Relaxed structures: Hf3As2S3

Films of Hf3As2S3 with (10-10) faces were cut to different thicknesses. Each has the bulk's composition, and bare surfaces. Indices refer to the conventional cell of the ordered crystal (P-62m). The in-plane lattice was held at the bulk's, and all atoms relaxed.

The (10-10) surface of Hf3As2S3 (P-62m), 6.2 Å film, relaxed in PBE (GPAW):
8
Lattice="3.6944 0 0 0 7.1838 0 0 0 17.9225" pbc="T T F"
Hf 1.847 2.098 6.716
As 0 0.138 6.939
S 1.847 4.444 7.145
S 1.847 1.832 8.961
Hf 1.847 6.361 8.961
S 1.847 4.444 10.777
As 0 0.138 10.984
Hf 1.847 2.098 11.207

The (10-10) surface of Hf3As2S3 (P-62m), 12.4 Å film, relaxed in PBE (GPAW):
16
Lattice="3.6944 0 0 0 7.1838 0 0 0 24.1342" pbc="T T F"
As 0 0.172 6.732
Hf 1.847 2.074 6.914
S 1.847 4.458 7.001
Hf 1.847 6.361 8.693
S 1.847 1.734 9.189
S 1.847 4.494 10.4
As 0 0.038 10.96
Hf 1.847 2.22 11.612
Hf 1.847 5.812 12.522
As 0 3.63 13.174
S 1.847 0.902 13.734
S 1.847 5.326 14.945
Hf 1.847 2.769 15.441
S 1.847 0.866 17.134
Hf 1.847 5.666 17.22
As 0 3.764 17.402

The (10-10) surface of Hf3As2S3 (P-62m), 18.6 Å film, relaxed in PBE (GPAW):
24
Lattice="3.6944 0 0 0 7.1838 0 0 0 30.3458" pbc="T T F"
As 0 0.169 6.7
Hf 1.847 2.069 6.865
S 1.847 4.452 7.017
Hf 1.847 6.361 8.708
S 1.847 1.725 9.143
S 1.847 4.522 10.44
As 0 0.004 10.968
Hf 1.847 2.218 11.531
Hf 1.847 5.766 12.656
As 0 3.626 13.108
S 1.847 0.892 13.631
Hf 1.847 2.857 15.173
S 1.847 5.372 15.173
S 1.847 0.892 16.715
As 0 3.626 17.238
Hf 1.847 5.766 17.69
Hf 1.847 2.218 18.815
As 0 0.004 19.378
S 1.847 4.522 19.906
S 1.847 1.725 21.203
Hf 1.847 6.361 21.638
S 1.847 4.452 23.329
Hf 1.847 2.069 23.481
As 0 0.169 23.646
